Relaxed crystal structures

LiInSe2 (Pna21), relaxed in r2SCAN+rVV10:
{"group": "Pna2_1", "cell": {"a": 7.217, "b": 8.423, "c": 6.824}, "sites": [["Li", "4a", 0.0871, 0.6234, 0], ["In", "4a", 0.0799, 0.1256, 0.0015], ["Se", "4a", 0.0811, 0.1307, 0.382], ["Se", "4a", 0.0824, 0.6209, 0.3722]]}

CaMgSe2 (R-3m), relaxed in r2SCAN+rVV10:
{"group": "R-3m", "cell": {"a": 4.018, "c": 19.691}, "sites": [["Ca", "3a", 0, 0, 0], ["Mg", "3b", 0, 0, 0.5], ["Se", "6c", 0, 0, 0.2433]]}

BaMgSe2 (Pnma), relaxed in r2SCAN+rVV10:
{"group": "Pnma", "cell": {"a": 7.531, "b": 4.289, "c": 14.525}, "sites": [["Ba", "4c", 0.3235, 0.75, 0.3672], ["Mg", "4c", 0.7972, 0.25, 0.3689], ["Se", "4c", 0.7447, 0.75, 0.4624], ["Se", "4c", 0.0601, 0.25, 0.2599]]}

CaZnSe2 (P3m1), relaxed in r2SCAN+rVV10:
{"group": "P3m1", "cell": {"a": 4.108, "c": 6.781}, "sites": [["Ca", "1a", 0, 0, 0], ["Zn", "1b", "1/3", "2/3", 0.5569], ["Se", "1b", "1/3", "2/3", 0.2136], ["Se", "1c", "2/3", "1/3", 0.7044]]}

NaGaSe2 (I4/mcm), relaxed in r2SCAN:
{"group": "I4/mcm", "cell": {"a": 7.62, "c": 6.389}, "sites": [["Na", "4a", 0, 0, 0.25], ["Ga", "4b", 0, 0.5, 0.25], ["Se", "8h", 0.1702, 0.6702, 0]]}

NaAlSe2 (C2/c), relaxed in r2SCAN+rVV10:
{"group": "C2/c", "cell": {"a": 10.686, "b": 10.677, "c": 13.981, "beta": 101.31}, "sites": [["Na", "8f", 0.0389, 0.1932, 0.3782], ["Na", "8f", 0.2192, 0.4398, 0.1277], ["Al", "8f", 0.0979, 0.1875, 0.65], ["Al", "8f", 0.149, 0.4344, 0.8511], ["Se", "4e", 0, 0.4319, 0.25], ["Se", "4e", 0, 0.9478, 0.25], ["Se", "8f", 0.0526, 0.3108, 0.9575], ["Se", "8f", 0.2004, 0.064, 0.5461], ["Se", "8f", 0.242, 0.1895, 0.2486]]}

KInSe2 (I4/mcm), relaxed in r2SCAN:
{"group": "I4/mcm", "cell": {"a": 8.142, "c": 6.955}, "sites": [["K", "4a", 0, 0, 0.25], ["In", "4b", 0, 0.5, 0.25], ["Se", "8h", 0.1706, 0.6706, 0]]}

NaGaSe2 (I-42d), relaxed in r2SCAN+rVV10:
{"group": "I-42d", "cell": {"a": 6.652, "c": 9.316}, "sites": [["Ga", "4a", 0, 0, 0], ["Na", "4b", 0, 0, 0.5], ["Se", "8d", 0.1929, 0.25, 0.125]]}
